Relaxed crystal structures

Ge4TeSe3 (R3m), relaxed in r2SCAN+rVV10:
{"group": "R3m", "cell": {"a": 7.955, "c": 10.702}, "sites": [["Te", "3a", 0, 0, 0.985], ["Se", "9b", 0.5005, 0.4995, -0.0016], ["Ge", "3a", 0, 0, 0.4553], ["Ge", "9b", 0.4932, 0.5068, 0.4558]]}

Ge4TeSe3 (P3m1), relaxed in r2SCAN+rVV10:
{"group": "P3m1", "cell": {"a": 3.822, "c": 15.739}, "sites": [["Te", "1b", "1/3", "2/3", 0], ["Ge", "1a", 0, 0, 0.0983], ["Ge", "1c", "2/3", "1/3", 0.2192], ["Se", "1b", "1/3", "2/3", 0.302], ["Se", "1c", "2/3", "1/3", 0.4991], ["Ge", "1a", 0, 0, 0.5825], ["Ge", "1b", "1/3", "2/3", 0.7054], ["Se", "1c", "2/3", "1/3", 0.7892]]}
